Relaxed point defects in Mg2PN3 (Cmc21)

Each is one defect in a periodic cell, named by the atoms that it adds and removes. Nearby atoms may have rearranged, and its site needn't be the most stable one. Unless it was free, the lattice is the bulk crystal's, which may come from another functional.

One N vacancy (Mg32N47P16, net moment 1 μB), relaxed in r2SCAN:
95
Lattice="0 -5.6532 -9.416 0 0 -18.832 9.7231 5.6532 0" pbc="T T T"
N 1.401 -4.577 -25.622
N 6.21 -1.729 -25.649
Mg 1.601 -4.718 -23.504
Mg 3.262 -1.881 -23.537
Mg 6.439 -1.9 -23.527
Mg 8.122 0.935 -23.504
N 0 -3.447 -22.96
N 4.855 -0.622 -22.952
P 0 -3.725 -21.291
P 4.849 -0.911 -21.284
Mg 1.579 -0.908 -21.171
Mg 8.115 -0.926 -21.187
Mg 6.439 1.903 -21.172
N 1.37 -4.525 -20.963
N 6.211 -1.718 -20.954
N 8.353 1.129 -20.963
N 3.479 -1.698 -20.942
N 0 -2.188 -20.596
N 4.854 0.626 -20.596
P 0 -1.896 -18.923
P 4.856 0.92 -18.928
Mg 1.592 -4.704 -18.84
Mg 3.268 -1.872 -18.823
Mg 6.438 -1.888 -18.838
Mg 8.131 0.949 -18.84
N 1.363 -1.098 -18.571
N 3.494 1.717 -18.572
N 6.223 1.724 -18.605
N 8.361 4.555 -18.571
N 0 -3.441 -18.26
N 4.863 -0.617 -18.242
P 0 -3.755 -16.598
P 4.871 -0.92 -16.574
Mg 6.449 1.878 -16.49
Mg 1.6 -0.969 -16.44
Mg 3.289 1.885 -16.447
Mg 8.123 4.684 -16.44
N 1.366 -4.562 -16.277
N 8.357 1.091 -16.277
N 3.513 -1.729 -16.233
N 6.24 -1.713 -16.242
N 0 -2.232 -15.89
N 4.872 0.616 -15.885
Mg 1.582 -4.728 -14.174
P 0 -1.932 -14.22
P 4.876 0.913 -14.218
Mg 8.141 0.925 -14.174
Mg 3.284 -1.9 -14.111
Mg 6.461 -1.881 -14.121
N 1.371 -1.13 -13.9
N 3.516 1.722 -13.878
N 6.249 1.699 -13.878
N 8.352 4.523 -13.9
N 0 -3.484 -13.542
N 4.868 -0.622 -13.536
P 0 -3.717 -11.86
P 4.874 -0.911 -11.868
Mg 1.608 -0.926 -11.771
Mg 8.144 -0.908 -11.755
Mg 3.284 1.903 -11.756
Mg 6.466 1.885 -11.757
N 3.512 -1.718 -11.538
N 6.244 -1.698 -11.526
N 1.352 -4.505 -11.447
N 8.371 1.149 -11.447
N 0 -2.142 -11.288
N 4.869 0.626 -11.18
P 0 -1.931 -9.587
P 4.867 0.92 -9.512
Mg 3.285 -1.888 -9.422
Mg 6.455 -1.872 -9.407
Mg 1.571 -4.684 -9.324
Mg 8.152 0.969 -9.324
N 1.378 -1.114 -9.23
N 3.5 1.724 -9.189
N 6.229 1.717 -9.156
N 8.345 4.539 -9.23
N 4.86 -0.617 -8.826
P 0 -3.828 -7.186
P 4.852 -0.92 -7.158
Mg 1.571 -0.972 -7.107
Mg 3.274 1.878 -7.074
Mg 8.152 4.681 -7.107
Mg 6.434 1.885 -7.031
N 3.483 -1.713 -6.826
N 8.322 1.076 -6.79
N 0 -2.244 -6.503
N 4.851 0.616 -6.47
P 0 -1.919 -4.827
P 4.847 0.913 -4.802
N 1.359 -1.111 -4.471
N 3.474 1.699 -4.462
N 6.207 1.722 -4.462
N 8.364 4.542 -4.471
Mg 3.258 1.885 -2.341
